Relaxed surfaces of ZnBe3O4 (I-42m)

Miller indices refer to the conventional cell with roughly a = 4.1 Å, c = 7.9 Å. A slab's termination, or an adsorbate's site, needn't be the most stable one. Unless it was free, the lattice is the bulk crystal's, which may come from another functional.

A (102) slab (24 Be, 32 O and 8 Zn atoms), relaxed in r2SCAN+rVV10:
64
Lattice="4.0211 0 0 0 11.2256 0 0 0 24.0573" pbc="T T F"
Zn 0.171 0.008 7.138
O 1.108 1.606 7.135
O 0.58 4.233 7.05
O 0.99 9.586 7.195
O 0.938 6.943 7.313
Be 0.163 2.797 7.379
Be 0.138 5.648 7.421
Be 0.197 8.297 7.415
Zn 1.991 4.182 8.387
O 2.907 8.372 8.37
Be 2.005 1.352 8.484
O 3.084 2.614 8.55
Be 2.023 6.973 8.519
Be 2.004 9.764 8.457
O 3.094 5.735 8.58
O 2.883 11.16 8.572
O 0.864 1.337 9.767
Be 4.013 2.739 9.948
O 1.128 9.895 9.896
Be 4.016 11.143 9.895
O 0.898 4.112 10.048
Be 4.015 5.528 9.987
O 1.101 6.794 9.985
Zn 4.011 8.356 9.972
O 2.891 5.516 11.214
Zn 2.007 1.294 11.296
O 3.127 2.847 11.319
Be 2.004 4.097 11.315
Be 1.997 9.715 11.308
O 3.123 10.962 11.3
Be 1.996 6.9 11.357
O 2.878 8.288 11.497
O 0.867 9.693 12.56
Be 4.015 2.659 12.743
O 1.117 3.909 12.738
Be 4.007 8.267 12.749
Be 4.006 11.081 12.701
O 0.88 1.24 12.844
Zn 4.017 5.462 12.762
O 1.112 7.02 12.757
O 2.908 2.644 14.009
Be 2.005 1.228 14.071
Be 2.002 4.017 14.11
Zn 2 9.626 14.085
O 3.111 11.187 14.072
Be 2.005 6.839 14.162
O 3.138 8.087 14.161
O 2.874 5.419 14.291
O 1.084 1.021 15.477
O 1.074 4.142 15.507
O 0.873 6.821 15.485
Be 0.013 11.008 15.538
Be 4.016 5.404 15.574
Be 4.014 8.218 15.6
Zn 4.001 2.574 15.671
O 0.896 9.61 15.687
Be 2.149 1.108 16.636
Be 2.207 9.685 16.642
Be 2.173 3.959 16.679
O 2.948 11.038 16.744
O 3.118 5.15 16.922
Zn 2.182 6.748 16.919
O 3.001 8.395 16.862
O 2.59 2.523 17.007

A (110) slab (12 Be, 16 O and 4 Zn atoms), relaxed in r2SCAN+rVV10 with the first 16 atoms held:
32
Lattice="4.8394 0 0 -1.4982 4.6016 0 0 0 24.0578" pbc="T T F"
O 3.971 0.63 9.813
Be 2.42 0 9.979
Be -0.749 2.301 9.979
O 0.802 2.931 10.146
Zn 0 0 11.401
O 1.801 0.655 11.401
Be 1.671 2.301 11.401
O 3.276 2.686 11.401
O 0.802 2.931 12.657
Be 2.42 0 12.823
Be -0.749 2.301 12.823
O 3.971 0.63 12.989
Be 0 0 14.244
O 1.606 0.386 14.244
Zn 1.671 2.301 14.244
O 3.472 2.955 14.244
O 0.672 3.026 6.983
O 3.929 0.661 7.263
Be -0.598 2.213 7.37
Be 1.052 4.485 7.37
Be 4.832 0.005 8.503
Zn 1.659 2.309 8.485
O 1.593 0.408 8.577
O 3.446 2.96 8.577
O 3.968 0.633 15.522
Be -0.745 2.298 15.69
Be 0.925 4.599 15.69
O 0.801 2.932 15.888
Be 1.843 2.175 16.826
O 1.761 0.677 17
O 3.242 2.717 17
Zn -1.421 4.546 17.057

A (102) slab (36 Be, 48 O and 12 Zn atoms), relaxed in r2SCAN+rVV10 with the first 32 atoms held:
96
Lattice="4.0211 0 0 0 11.2256 0 0 0 29.6682" pbc="T T F"
O 0.888 9.693 12.581
Be 0 2.658 12.73
O 1.123 3.911 12.745
Zn 0 5.464 12.73
O 1.123 7.017 12.715
Be 0 8.271 12.73
Be 0 11.077 12.73
O 0.888 1.236 12.879
O 2.898 2.639 13.984
Be 2.011 1.217 14.133
Be 2.011 4.024 14.133
Be 2.011 6.83 14.133
O 3.133 8.084 14.148
Zn 2.011 9.637 14.133
O 3.133 11.19 14.118
O 2.898 5.408 14.282
O 0.888 6.812 15.386
Zn 0 2.584 15.535
O 1.123 4.136 15.521
Be 0 5.39 15.535
Be 0 8.196 15.535
Be 0 11.003 15.535
O 1.123 1.031 15.55
O 0.888 9.581 15.685
O 2.898 10.984 16.789
Be 2.011 1.143 16.938
Be 2.011 3.95 16.938
Zn 2.011 6.756 16.938
O 3.133 8.309 16.923
Be 2.011 9.562 16.938
O 3.133 5.203 16.953
O 2.898 2.528 17.087
O 0.591 4.227 7.046
O 1.119 1.6 7.15
Zn 0.174 0.007 7.155
O 0.997 9.589 7.205
O 0.944 6.942 7.296
Be 0.173 2.793 7.383
Be 0.148 5.644 7.406
Be 0.205 8.296 7.409
Zn 1.999 4.178 8.386
O 2.914 8.371 8.363
Be 2.014 1.349 8.499
Be 2.031 6.971 8.502
Be 2.011 9.764 8.467
O 3.095 2.611 8.555
O 3.103 5.732 8.563
O 2.893 11.158 8.592
O 0.874 1.336 9.786
Be 4.02 2.736 9.949
O 1.138 9.896 9.911
Be 0.004 11.142 9.916
O 0.904 4.109 10.046
Be 0.002 5.527 9.969
O 1.11 6.793 9.963
Zn 0.001 8.356 9.96
O 2.895 5.514 11.192
Zn 2.009 1.291 11.325
O 3.134 2.844 11.318
Be 2.008 4.096 11.314
Be 2.005 6.902 11.332
Be 2.009 9.714 11.325
O 3.135 10.964 11.329
O 2.892 8.291 11.486
O 0.882 3.93 18.182
O 1.124 1.256 18.339
Be 4.02 2.506 18.344
Be 4.016 5.318 18.336
Zn 4.02 10.929 18.343
Be 4.019 8.124 18.354
O 1.124 9.376 18.35
O 0.884 6.706 18.477
O 2.915 8.111 19.622
Zn 2.011 3.865 19.708
O 3.12 5.427 19.706
Be 2.012 6.694 19.699
Be 2.01 9.484 19.719
Be 2.014 1.078 19.752
O 3.148 2.324 19.757
O 2.885 10.885 19.882
O 0.882 1.062 21.076
O 1.092 6.489 21.105
O 1.084 9.609 21.113
Be 0 2.457 21.202
Be 0.021 5.249 21.166
Be 0.004 10.872 21.169
O 0.904 3.849 21.305
Zn 4.01 8.043 21.282
Be 2.215 3.924 22.26
Be 2.159 6.577 22.262
Be 2.183 9.427 22.285
O 2.955 5.278 22.372
Zn 2.185 0.988 22.514
O 3.008 2.632 22.463
O 3.129 10.62 22.519
O 2.602 7.994 22.622

A (102) slab (24 Be, 32 O and 8 Zn atoms), relaxed in r2SCAN+rVV10:
64
Lattice="4.0211 0 0 0 11.2256 0 0 0 24.0573" pbc="T T F"
O 0.579 4.233 7.038
Zn 0.17 0.006 7.125
O 1.107 1.606 7.119
O 0.99 9.583 7.182
O 0.937 6.941 7.304
Be 0.165 2.798 7.366
Be 0.141 5.646 7.413
Be 0.201 8.295 7.406
Zn 1.991 4.181 8.379
O 2.908 8.371 8.36
Be 2.004 9.763 8.445
Be 2.005 1.351 8.469
O 3.085 2.613 8.539
Be 2.026 6.972 8.509
O 3.095 5.734 8.573
O 2.882 11.159 8.561
O 0.862 1.336 9.758
Be 4.012 2.738 9.942
O 1.127 9.894 9.89
Be 4.015 11.142 9.888
O 0.899 4.111 10.045
Be 4.015 5.528 9.985
O 1.101 6.794 9.983
Zn 4.007 8.354 9.968
O 2.892 5.516 11.213
Zn 2.003 1.293 11.29
O 3.128 2.846 11.317
Be 2.004 4.097 11.313
Be 1.995 9.714 11.305
O 3.123 10.962 11.296
Be 1.995 6.9 11.356
O 2.877 8.288 11.497
O 0.867 9.694 12.56
Be 4.015 2.659 12.744
O 1.117 3.91 12.741
Be 4.006 11.081 12.701
O 0.881 1.24 12.844
Zn 4.014 5.463 12.768
O 1.113 7.02 12.761
Be 4.006 8.267 12.752
O 2.909 2.645 14.013
Be 2.005 1.228 14.073
Be 2.001 4.018 14.115
Zn 1.997 9.628 14.089
O 3.112 11.188 14.074
Be 2.005 6.84 14.169
O 3.138 8.088 14.167
O 2.873 5.42 14.3
O 1.085 1.022 15.484
O 1.075 4.143 15.519
O 0.871 6.822 15.497
Be 0.015 11.01 15.549
Be 4.016 5.405 15.588
Be 4.014 8.219 15.612
Zn 4.001 2.575 15.678
O 0.898 9.611 15.697
Be 2.152 1.11 16.644
Be 2.176 3.958 16.691
Be 2.211 9.687 16.652
O 2.947 11.041 16.753
O 3.117 5.15 16.938
Zn 2.181 6.75 16.932
O 3.001 8.399 16.876
O 2.589 2.523 17.019

A (110) slab (12 Be, 16 O and 4 Zn atoms), relaxed in r2SCAN+rVV10 with the first 16 atoms held:
32
Lattice="4.8394 0 0 -1.4982 4.6016 0 0 0 24.0578" pbc="T T F"
O 3.971 0.63 9.813
Be 2.42 0 9.979
Be -0.749 2.301 9.979
O 0.802 2.931 10.146
Zn 0 0 11.401
O 1.801 0.655 11.401
Be 1.671 2.301 11.401
O 3.276 2.686 11.401
O 0.802 2.931 12.657
Be 2.42 0 12.823
Be -0.749 2.301 12.823
O 3.971 0.63 12.989
Be 0 0 14.244
O 1.606 0.386 14.244
Zn 1.671 2.301 14.244
O 3.472 2.955 14.244
O 0.669 3.028 6.976
O 3.927 0.662 7.255
Be -0.597 2.211 7.363
Be 1.054 4.485 7.363
Be 4.833 0.004 8.497
Zn 1.658 2.31 8.48
O 1.594 0.408 8.572
O 3.446 2.96 8.572
O 3.968 0.633 15.526
Be -0.745 2.299 15.697
Be 0.924 4.598 15.697
O 0.803 2.931 15.893
Be 1.847 2.173 16.831
O 1.762 0.677 17.009
O 3.243 2.716 17.009
Zn -1.423 4.547 17.065
